Relaxed structures from a DFT study of perovskite SrTiO3; (110) film clamped to the lattice of SrNbO3

They can include metastable forms, forms that only their symmetry keeps from distorting, and reference structures, such as a clean host or a free molecule. Many lattices were held, and may come from another functional. Learned potentials proposed many of the starting structures, and made any amorphous part.

A crystal, started in the perovskite structure (12 O, 4 Sr and 4 Ti atoms), loosely relaxed in PBEsol while clamped as a (110) film:
20
Lattice="3.9181 -0.0909 -4.0093 3.9181 -0.0909 4.0093 0.1824 -7.8367 0" pbc="T T T"
Sr 4.015 -4.01 -3.94
Sr 3.928 -0.097 -3.921
O 4.012 -5.915 -2.186
O 6.004 -7.926 -1.951
O 3.921 -1.998 -1.952
Ti 6.029 -6.025 -1.91
Ti 2.125 -5.948 -1.922
Ti 5.952 -2.121 -1.922
Ti 2.02 -2.015 -1.91
O 2.182 -6.007 -0.077
O 5.861 -5.855 -0.076
O 6.009 -2.179 -0.077
O 1.851 -1.846 -0.076
Sr 4.02 -4.015 0.089
Sr 3.924 -0.092 0.069
O 6.016 -7.927 1.821
O 2.007 -3.917 1.821
O 3.921 -1.997 1.823
O 4.012 -5.916 2.057
O 5.912 -4.008 2.058

A crystal, started in the perovskite structure (SrTiO3), relaxed in PBEsol while clamped as a (110) film:
{"group": "Cc", "cell": {"a": 9.821, "b": 5.416, "c": 5.67, "beta": 125.26}, "sites": [["O", "4a", 0.2289, 0.2647, 0.9859], ["O", "4a", 0.4725, 0.0184, 0.9628], ["O", "4a", 0.4884, 0.4795, 0.517], ["Sr", "4a", 0.2453, 0.2475, 0.4808], ["Ti", "4a", 0.4974, 0.2501, 0.2335]]}

A crystal, started in the perovskite structure (SrTiO3), relaxed in r2SCAN+rVV10 while clamped as a (110) film:
{"group": "Cc", "cell": {"a": 9.845, "b": 5.425, "c": 5.684, "beta": 125.26}, "sites": [["O", "4a", 0.2287, 0.2589, 0.9843], ["O", "4a", 0.4759, 0.015, 0.9689], ["O", "4a", 0.4857, 0.4838, 0.5094], ["Sr", "4a", 0.2446, 0.2483, 0.4831], ["Ti", "4a", 0.4975, 0.2502, 0.2344]]}

A crystal, started in the perovskite structure (SrTiO3), relaxed in LDA while clamped as a (110) film:
{"group": "Cc", "cell": {"a": 9.74, "b": 5.347, "c": 5.623, "beta": 125.26}, "sites": [["O", "4a", 0.2302, 0.2596, 0.9859], ["O", "4a", 0.4759, 0.0227, 0.9594], ["O", "4a", 0.4864, 0.4751, 0.5164], ["Sr", "4a", 0.2436, 0.2481, 0.4825], ["Ti", "4a", 0.4963, 0.2503, 0.2358]]}
